Relaxed point defects in Ag2CdSnTe4 (I-4)

Each is one defect in a periodic cell, named by the atoms that it adds and removes. Nearby atoms may have rearranged, and its site needn't be the most stable one. Unless it was free, the lattice is the bulk crystal's, which may come from another functional.

One Te vacancy (Ag12Cd6Sn6Te23, charge +2), relaxed in r2SCAN+rVV10:
47
Lattice="3.2327 -9.6981 -6.3768 3.2327 9.6981 -6.3768 9.6981 -3.2327 6.3768" pbc="T T T"
Ag 6.557 -3.243 -9.616
Te 4.82 -1.699 -8.066
Te 8.148 -4.808 -7.973
Te 11.287 -1.63 -8.041
Te 4.728 4.868 -7.973
Cd 6.593 -6.572 -6.444
Ag 3.286 -3.248 -6.351
Ag 9.778 -3.216 -6.416
Cd 12.979 -0.098 -6.421
Ag 3.317 9.595 -6.331
Cd 6.02 -0.316 -6.004
Te 4.938 -4.882 -4.857
Te 8.21 -8.204 -4.828
Te 11.265 -4.821 -4.766
Te 8.146 -1.655 -4.817
Te 14.618 -1.729 -4.772
Te 11.301 1.544 -4.774
Te 4.719 1.743 -4.757
Te 8.039 4.887 -4.82
Te 4.94 8.1 -4.739
Ag 2.849 -6.04 -3.603
Ag 9.748 -6.566 -3.248
Sn 6.499 -3.272 -3.211
Sn 12.884 -3.216 -3.174
Ag 3.193 0.018 -3.181
Ag 9.662 -0.013 -3.175
Sn 6.481 3.246 -3.19
Ag 9.678 6.43 -3.208
Sn 6.415 -9.527 -3.098
Te 8.11 -4.946 -1.676
Te 4.925 -1.569 -1.667
Te 11.36 -8.06 -1.557
Te 11.294 -1.594 -1.574
Te 1.558 1.57 -1.57
Te 8.074 1.611 -1.603
Te 11.306 4.926 -1.573
Cd 3.23 -3.178 -0.137
Ag 6.569 -0.071 -0.061
Cd 9.677 -3.278 -0.005
Ag 12.835 0.044 -0.033
Cd 9.697 3.252 0.02
Ag 6.813 -6.129 0.352
Te 11.351 -4.893 1.592
Te 8.044 -1.617 1.626
Te 11.332 1.616 1.628
Sn 9.63 -6.421 3.165
Sn 9.701 0.001 3.204

One Te vacancy (Ag12Cd6Sn6Te23, charge +1, atomic moments summing to 0.7 μB), relaxed in r2SCAN+rVV10:
47
Lattice="3.2327 -9.6981 -6.3768 3.2327 9.6981 -6.3768 9.6981 -3.2327 6.3768" pbc="T T T"
Ag 6.576 -3.236 -9.634
Sn 9.51 0.304 -9.341
Te 4.83 -1.692 -8.065
Te 11.253 -1.603 -8.079
Te 8.142 -4.818 -7.971
Te 4.774 4.862 -7.957
Cd 12.967 -0.128 -6.458
Cd 6.617 -6.592 -6.419
Ag 3.291 -3.266 -6.365
Ag 9.781 -3.209 -6.435
Ag 3.316 9.578 -6.349
Cd 6.012 -0.31 -5.991
Te 4.947 -4.886 -4.855
Te 8.158 -8.246 -4.798
Te 11.263 -4.813 -4.766
Te 8.13 -1.666 -4.821
Te 14.626 -1.726 -4.794
Te 11.334 1.538 -4.792
Te 4.717 1.754 -4.751
Te 8.036 4.864 -4.827
Te 4.949 8.149 -4.708
Ag 2.866 -6.06 -3.594
Ag 9.736 -6.595 -3.276
Sn 6.49 -3.27 -3.193
Sn 12.901 -3.213 -3.189
Ag 3.195 0.011 -3.179
Ag 9.665 -0.012 -3.203
Sn 6.489 3.242 -3.176
Sn 12.884 3.25 -3.202
Ag 9.66 6.447 -3.214
Te 8.124 -4.946 -1.684
Te 11.363 -8.074 -1.577
Te 4.916 -1.575 -1.644
Te 11.302 -1.597 -1.593
Te 1.565 1.577 -1.568
Te 8.086 1.602 -1.605
Te 11.315 4.91 -1.607
Cd 3.207 -3.143 -0.071
Cd 9.698 -3.286 -0.004
Ag 6.561 -0.064 -0.046
Ag 12.829 0.053 -0.045
Cd 9.694 3.271 0.013
Ag 6.82 -6.132 0.346
Te 11.363 -4.911 1.592
Te 8.067 -1.63 1.61
Te 11.329 1.629 1.62
Sn 9.712 -0.007 3.19

Cd in place of one Sn atom (Ag12Cd7Sn5Te24, charge -2), relaxed in r2SCAN+rVV10:
48
Lattice="3.2327 -9.6981 -6.3768 3.2327 9.6981 -6.3768 9.6981 -3.2327 6.3768" pbc="T T T"
Ag 6.537 -3.239 -9.553
Ag 6.442 3.217 -9.509
Te 8.118 -4.811 -7.962
Te 4.836 -1.67 -8.003
Te 11.274 -1.641 -7.972
Te 8.105 1.62 -7.924
Te 4.802 4.847 -7.938
Cd 6.494 -6.37 -6.403
Ag 3.244 -3.239 -6.378
Ag 9.658 -3.23 -6.375
Cd 12.929 -0.008 -6.377
Cd 6.366 0.017 -6.325
Te 8.094 -8.121 -4.811
Te 11.32 -4.818 -4.837
Te 14.572 -1.659 -4.762
Te 8.091 -1.621 -4.778
Te 4.795 1.64 -4.78
Te 11.277 1.635 -4.795
Te 8.133 4.816 -4.779
Te 4.848 8.109 -4.806
Te 4.793 -4.835 -4.734
Ag 9.72 -6.465 -3.259
Sn 6.453 -9.68 -3.186
Sn 12.917 -3.266 -3.175
Sn 6.45 -3.201 -3.189
Ag 3.211 0.024 -3.239
Ag 9.669 0.024 -3.174
Cd 6.472 3.213 -3.178
Sn 12.917 3.223 -3.19
Ag 9.671 6.437 -3.194
Te 8.078 -4.869 -1.654
Te 11.342 -8.058 -1.612
Te 4.862 -1.555 -1.609
Te 11.326 -1.596 -1.633
Te 1.598 1.611 -1.574
Te 8.064 1.555 -1.575
Te 11.334 4.849 -1.58
Ag 6.472 -6.419 -0.015
Cd 3.33 -3.269 0.034
Cd 9.68 -3.217 -0.014
Ag 6.506 -0.02 0.011
Ag 12.93 -0.046 -0.006
Cd 9.684 3.126 -0.024
Te 11.319 -4.883 1.587
Te 11.398 1.594 1.614
Te 8.069 -1.613 1.65
Sn 9.736 0.009 3.174
Ag 9.699 -3.239 6.366

Cd in place of one Sn atom (Ag12Cd7Sn5Te24, charge -1, atomic moments summing to 0.7 μB), relaxed in r2SCAN+rVV10:
48
Lattice="3.2327 -9.6981 -6.3768 3.2327 9.6981 -6.3768 9.6981 -3.2327 6.3768" pbc="T T T"
Ag 6.532 -3.235 -9.539
Ag 6.445 3.223 -9.5
Te 4.82 -1.676 -8.004
Te 11.269 -1.647 -7.967
Te 8.129 -4.805 -7.949
Te 8.115 1.628 -7.927
Te 4.8 4.845 -7.938
Cd 6.493 -6.379 -6.403
Ag 3.237 -3.236 -6.365
Ag 9.655 -3.218 -6.356
Cd 6.368 0.021 -6.363
Ag 3.24 9.687 -6.372
Te 8.101 -8.126 -4.812
Te 11.312 -4.827 -4.84
Te 8.081 -1.606 -4.778
Te 14.581 -1.646 -4.765
Te 4.783 1.622 -4.783
Te 11.263 1.633 -4.792
Te 8.145 4.831 -4.78
Te 4.848 8.091 -4.798
Te 4.79 -4.842 -4.743
Ag 9.722 -6.472 -3.256
Sn 6.456 -9.684 -3.19
Sn 12.92 -3.258 -3.2
Sn 6.446 -3.211 -3.198
Ag 3.211 0.023 -3.216
Ag 9.665 0.024 -3.167
Cd 6.463 3.228 -3.221
Sn 12.917 3.223 -3.198
Ag 9.676 6.435 -3.17
Te 8.077 -4.875 -1.66
Te 11.344 -8.054 -1.609
Te 11.329 -1.592 -1.628
Te 4.877 -1.548 -1.611
Te 1.593 1.604 -1.569
Te 8.039 1.56 -1.577
Te 11.344 4.851 -1.572
Cd 9.694 -9.705 -0.01
Ag 6.48 -6.412 -0.015
Cd 3.334 -3.261 0.01
Cd 9.679 -3.224 -0.024
Ag 6.523 -0.03 0.029
Ag 12.926 -0.042 -0.003
Cd 9.689 3.125 -0.039
Te 11.321 -4.875 1.592
Te 11.404 1.593 1.62
Te 8.067 -1.628 1.654
Sn 9.729 0.005 3.18

Sn in place of one Te atom (Ag12Cd6Sn7Te23, charge -2), relaxed in r2SCAN+rVV10:
48
Lattice="3.2327 -9.6981 -6.3768 3.2327 9.6981 -6.3768 9.6981 -3.2327 6.3768" pbc="T T T"
Ag 6.444 -3.206 -9.581
Sn 9.542 0.164 -9.395
Te 11.257 -1.664 -8.065
Te 8.1 -4.811 -7.969
Te 4.746 -1.691 -7.951
Sn 8.008 1.933 -7.874
Te 4.869 4.829 -7.922
Cd 6.464 0.123 -6.57
Ag 9.69 -3.173 -6.369
Cd 12.854 -0.113 -6.382
Cd 6.554 -6.526 -6.346
Ag 3.301 3.21 -6.33
Cd 6.494 6.457 -6.318
Ag 3.287 9.643 -6.338
Te 8.009 -1.579 -4.869
Te 11.163 1.634 -4.943
Te 8.131 -8.23 -4.792
Te 4.87 -4.842 -4.82
Te 11.256 -4.813 -4.777
Te 14.622 -1.642 -4.774
Te 4.785 1.562 -4.705
Te 8.145 4.831 -4.715
Te 4.884 8.097 -4.735
Ag 9.694 -0.041 -3.29
Ag 9.695 -6.545 -3.248
Ag 3.215 -6.372 -3.221
Sn 6.53 -3.25 -3.215
Sn 12.948 -3.239 -3.201
Sn 12.847 3.128 -3.178
Sn 6.438 3.225 -3.201
Ag 3.193 -0.076 -3.128
Te 11.3 -8.129 -1.589
Te 8.162 -4.879 -1.62
Te 4.915 -1.648 -1.589
Te 11.376 -1.532 -1.636
Te 1.591 1.591 -1.567
Te 8.09 1.591 -1.642
Te 11.341 4.91 -1.575
Ag 12.862 -6.536 0.02
Ag 6.469 -6.34 -0.043
Cd 9.812 -3.247 -0.025
Ag 6.532 -0.031 -0.048
Cd 9.678 3.275 -0.021
Te 11.335 -4.925 1.643
Te 8.123 -1.62 1.556
Te 11.328 1.592 1.578
Ag 6.527 -3.188 3.18
Sn 9.713 -0.01 3.191
